Relaxed crystal structures

Ga3Al5O12 (C2/c), relaxed in HSE06:
{"group": "C2/c", "cell": {"a": 8.034, "b": 8.027, "c": 12.6, "beta": 109.47}, "sites": [["Al", "4c", 0.25, 0.25, 0], ["Al", "8f", 0.3226, -0.0073, 0.1609], ["Al", "8f", 0.0754, 0.2391, 0.1596], ["Ga", "8f", 0.1595, 0.6153, 0.0814], ["Ga", "4e", 0, 0.877, 0.25], ["O", "8f", 0.2588, 0.0158, 0.0082], ["O", "8f", 0.0194, 0.2562, 0.0078], ["O", "8f", 0.104, 0.0132, 0.1754], ["O", "8f", 0.3201, 0.2363, 0.1618], ["O", "8f", 0.5736, 0.9825, 0.1767], ["O", "8f", 0.3444, 0.7561, 0.1711]]}

Ga3Al5O12 (Imma), relaxed in HSE06:
{"group": "Imma", "cell": {"a": 5.713, "b": 17.01, "c": 7.952}, "sites": [["Al", "8h", 0, 0.1615, -0.0005], ["Al", "4c", 0.25, 0.25, 0.25], ["Al", "8g", 0.25, 0.5769, 0.25], ["Ga", "8h", 0, 0.0816, 0.3872], ["Ga", "4e", 0, 0.25, 0.6235], ["O", "8h", 0, 0.9909, 0.267], ["O", "8h", 0, 0.1744, 0.2411], ["O", "8h", 0, 0.1624, 0.7626], ["O", "16j", 0.2411, 0.0941, 0.9827], ["O", "8i", 0.2278, 0.25, 0.014]]}

Al2O3 (Imma), relaxed in HSE06:
{"group": "Imma", "cell": {"a": 5.647, "b": 16.74, "c": 7.83}, "sites": [["Al", "8h", 0, 0.1605, -0.0016], ["Al", "4c", 0.25, 0.25, 0.25], ["Al", "8g", 0.25, 0.5752, 0.25], ["Al", "8h", 0, 0.0825, 0.3872], ["Al", "4e", 0, 0.25, 0.624], ["O", "8h", 0, 0.9942, 0.2691], ["O", "8h", 0, 0.1725, 0.244], ["O", "8h", 0, 0.1641, 0.7598], ["O", "16j", 0.2471, 0.0932, 0.9866], ["O", "8i", 0.2339, 0.25, 0.011]]}

MgAl2GeO6 (Imma), relaxed in HSE06:
{"group": "Imma", "cell": {"a": 5.788, "b": 16.641, "c": 8.008}, "sites": [["Mg", "8h", 0, 0.1623, -0.001], ["Al", "4c", 0.25, 0.25, 0.25], ["Al", "8g", 0.25, 0.5783, 0.25], ["Ge", "8h", 0, 0.0824, 0.3915], ["Al", "4e", 0, 0.25, 0.6164], ["O", "8h", 0, 0.997, 0.2604], ["O", "8h", 0, 0.1705, 0.2536], ["O", "8h", 0, 0.1603, 0.7487], ["O", "16j", 0.2552, 0.0849, 0.9846], ["O", "8i", 0.2496, 0.25, 0.0188]]}

GaAl3O6 (Imma), relaxed in HSE06:
{"group": "Imma", "cell": {"a": 5.69, "b": 16.982, "c": 7.894}, "sites": [["Al", "8h", 0, 0.1625, -0.0032], ["Al", "4c", 0.25, 0.25, 0.25], ["Al", "8g", 0.25, 0.5775, 0.25], ["Ga", "8h", 0, 0.0815, 0.3864], ["Al", "4e", 0, 0.25, 0.6236], ["O", "8h", 0, 0.9903, 0.267], ["O", "8h", 0, 0.1746, 0.2394], ["O", "8h", 0, 0.1654, 0.7588], ["O", "16j", 0.24, 0.0942, 0.983], ["O", "8i", 0.2356, 0.25, 0.0105]]}
